Relaxed structures: P63/mmc Mg(0001) on Pmmn Cu3Al(021)

10 cells of Mg(0001) on 2 of Cu3Al(021), with [5-4-10] along [100]; the film is strained by +3.4% and −2.4% in the plane and −0.2% along its normal. The learned potential PET-MAD placed the film on the substrate, for up to three pairs of terminations. DFT then relaxed up to 6 Å on each side of the interface, with the rest of the substrate held and the rest of the film rigid, and the same atoms of each slab alone.

The interface (Al24Cu72Mg50), relaxed in r2SCAN+rVV10:
146
Lattice="-8.3503 0 0 -4.1751 -10.3395 0 0 0 38.4" pbc="T T F"
Cu -8.354 -6.96 7.243
Cu -4.179 -6.96 7.243
Al -8.354 -1.799 7.199
Al -4.178 -1.799 7.199
Cu -8.354 -9.569 7.277
Cu -4.178 -9.569 7.277
Cu -8.352 -4.379 7.254
Cu -4.176 -4.379 7.254
Al -10.441 -8.274 7.732
Al -6.266 -8.274 7.732
Cu -10.439 -5.674 7.837
Cu -6.264 -5.674 7.837
Cu -6.265 -3.101 7.821
Cu -2.09 -3.101 7.821
Cu -6.264 -0.514 7.823
Cu -2.089 -0.514 7.823
Cu -8.351 -8.268 9.397
Cu -4.176 -8.268 9.397
Al -8.351 -5.672 9.362
Al -4.176 -5.672 9.362
Cu -8.351 -3.087 9.403
Cu -4.176 -3.087 9.403
Cu -8.35 -0.511 9.393
Cu -4.175 -0.511 9.393
Cu -10.438 -6.986 10.048
Cu -6.263 -6.986 10.048
Cu -10.438 -9.541 10.054
Cu -6.263 -9.541 10.054
Cu -6.262 -4.378 10.067
Cu -2.087 -4.378 10.067
Al -6.263 -1.803 10.057
Al -2.087 -1.803 10.057
Al -8.35 -9.547 11.566
Al -4.175 -9.547 11.566
Cu -8.351 -6.968 11.556
Cu -4.176 -6.968 11.556
Cu -8.35 -4.387 11.557
Cu -4.175 -4.387 11.557
Cu -8.35 -1.802 11.572
Cu -4.175 -1.802 11.572
Cu -10.438 -8.241 12.254
Cu -6.263 -8.241 12.254
Al -10.438 -5.656 12.258
Al -6.263 -5.656 12.258
Cu -6.263 -3.067 12.261
Cu -2.088 -3.067 12.261
Cu -6.263 -0.497 12.265
Cu -2.088 -0.497 12.265
Cu -8.35 -8.294 13.753
Cu -4.175 -8.294 13.753
Cu -8.35 -5.724 13.756
Cu -4.175 -5.724 13.756
Al -8.35 -3.135 13.759
Al -4.175 -3.135 13.759
Cu -8.35 -0.55 13.764
Cu -4.175 -0.55 13.764
Al -6.269 -9.578 14.436
Cu -6.286 -6.978 14.444
Cu -2.084 -1.818 14.446
Al -10.429 -9.583 14.469
Cu -10.415 -6.992 14.459
Cu -6.277 -4.39 14.46
Cu -2.075 -4.406 14.451
Cu -6.268 -1.812 14.472
Al -4.169 -7.01 15.915
Cu -4.185 -4.382 15.926
Cu -8.355 -9.581 16.011
Cu -4.162 -9.627 15.95
Cu -8.352 -4.414 16.02
Cu -8.34 -1.839 16.002
Cu -4.196 -1.79 15.975
Al -8.349 -6.994 16.055
Cu -6.271 -8.317 16.589
Cu -10.426 -5.68 16.585
Cu -6.277 -5.69 16.582
Al -2.083 -3.105 16.63
Cu -2.089 -0.534 16.604
Cu -10.402 -8.303 16.671
Al -6.306 -3.121 16.701
Cu -6.26 -0.523 16.715
Cu -4.184 -5.673 18.023
Cu -4.137 -8.319 18.082
Cu -4.238 -3.1 18.136
Al -8.315 -0.555 18.219
Al -4.218 -0.494 18.275
Cu -8.348 -5.681 18.369
Cu -8.38 -3.167 18.421
Cu -8.338 -8.263 18.502
Cu -6.181 -9.601 18.728
Al -6.146 -7.043 18.653
Al -10.507 -6.894 18.724
Cu -2.251 -4.359 18.741
Cu -6.202 -4.514 18.816
Cu -2.147 -1.798 18.759
Cu -10.472 -9.506 18.906
Cu -6.276 -1.873 18.911
Mg -4.428 -8.761 20.688
Mg -4.17 -5.638 20.653
Mg -3.775 -2.607 20.702
Mg -7.44 -9.806 20.923
Mg -9.476 -4.711 20.911
Mg -0.728 -1.551 20.877
Mg -9.84 -7.928 21.124
Mg -7.152 -6.592 21.076
Mg -6.715 -3.498 21.05
Mg -6.184 -0.524 21.109
Mg -5.245 -7.15 23.414
Mg -4.851 -4.066 23.429
Mg -1.954 -2.999 23.44
Mg -5.666 -10.233 23.455
Mg -11.142 -9.21 23.54
Mg -8.166 -8.196 23.546
Mg -10.72 -6.107 23.459
Mg -7.822 -5.038 23.545
Mg -4.403 -0.973 23.474
Mg -7.398 -1.953 23.552
Mg -7.446 -9.827 26.048
Mg -4.524 -8.793 26.048
Mg -9.951 -7.759 26.048
Mg -7.029 -6.725 26.048
Mg -4.106 -5.691 26.048
Mg -9.534 -4.657 26.048
Mg -6.611 -3.623 26.048
Mg -3.689 -2.589 26.048
Mg -0.766 -1.555 26.048
Mg -6.194 -0.521 26.048
Mg -5.684 -10.249 28.636
Mg -11.111 -9.215 28.636
Mg -8.189 -8.181 28.636
Mg -5.266 -7.147 28.636
Mg -10.694 -6.114 28.636
Mg -7.771 -5.08 28.636
Mg -4.849 -4.046 28.636
Mg -1.926 -3.012 28.636
Mg -7.354 -1.978 28.636
Mg -4.431 -0.944 28.636
Mg -7.442 -9.824 31.243
Mg -4.519 -8.79 31.243
Mg -9.947 -7.756 31.243
Mg -7.024 -6.722 31.243
Mg -4.102 -5.688 31.243
Mg -9.529 -4.654 31.243
Mg -6.607 -3.62 31.243
Mg -3.684 -2.586 31.243
Mg -0.761 -1.552 31.243
Mg -6.189 -0.518 31.243

The strained slab of P63/mmc Mg(0001) alone (Mg50), relaxed in r2SCAN+rVV10:
50
Lattice="-8.3503 0 0 -4.1751 -10.3395 0 0 0 24" pbc="T T F"
Mg -7.439 -9.811 6.809
Mg -4.517 -8.775 6.808
Mg -9.944 -7.74 6.807
Mg -7.021 -6.706 6.806
Mg -4.099 -5.673 6.807
Mg -9.526 -4.64 6.806
Mg -6.603 -3.605 6.809
Mg -3.68 -2.572 6.806
Mg -0.756 -1.539 6.812
Mg -6.185 -0.503 6.81
Mg -5.693 -10.246 9.418
Mg -11.12 -9.215 9.415
Mg -8.198 -8.181 9.415
Mg -5.276 -7.146 9.415
Mg -10.704 -6.113 9.416
Mg -7.782 -5.078 9.415
Mg -4.857 -4.045 9.415
Mg -1.933 -3.011 9.415
Mg -7.36 -1.976 9.418
Mg -4.437 -0.943 9.415
Mg -7.445 -9.815 11.999
Mg -4.522 -8.781 11.999
Mg -9.95 -7.747 11.999
Mg -7.027 -6.713 11.999
Mg -4.105 -5.679 11.999
Mg -9.532 -4.645 11.999
Mg -6.61 -3.611 11.999
Mg -3.687 -2.577 11.999
Mg -0.764 -1.543 11.999
Mg -6.192 -0.509 11.999
Mg -5.682 -10.237 14.587
Mg -11.11 -9.203 14.587
Mg -8.187 -8.169 14.587
Mg -5.265 -7.135 14.587
Mg -10.692 -6.102 14.587
Mg -7.77 -5.068 14.587
Mg -4.847 -4.034 14.587
Mg -1.925 -3 14.587
Mg -7.352 -1.966 14.587
Mg -4.429 -0.932 14.587
Mg -7.44 -9.812 17.194
Mg -4.517 -8.778 17.194
Mg -9.945 -7.744 17.194
Mg -7.022 -6.71 17.194
Mg -4.1 -5.676 17.194
Mg -9.527 -4.642 17.194
Mg -6.605 -3.608 17.194
Mg -3.682 -2.574 17.194
Mg -0.76 -1.54 17.194
Mg -6.187 -0.506 17.194
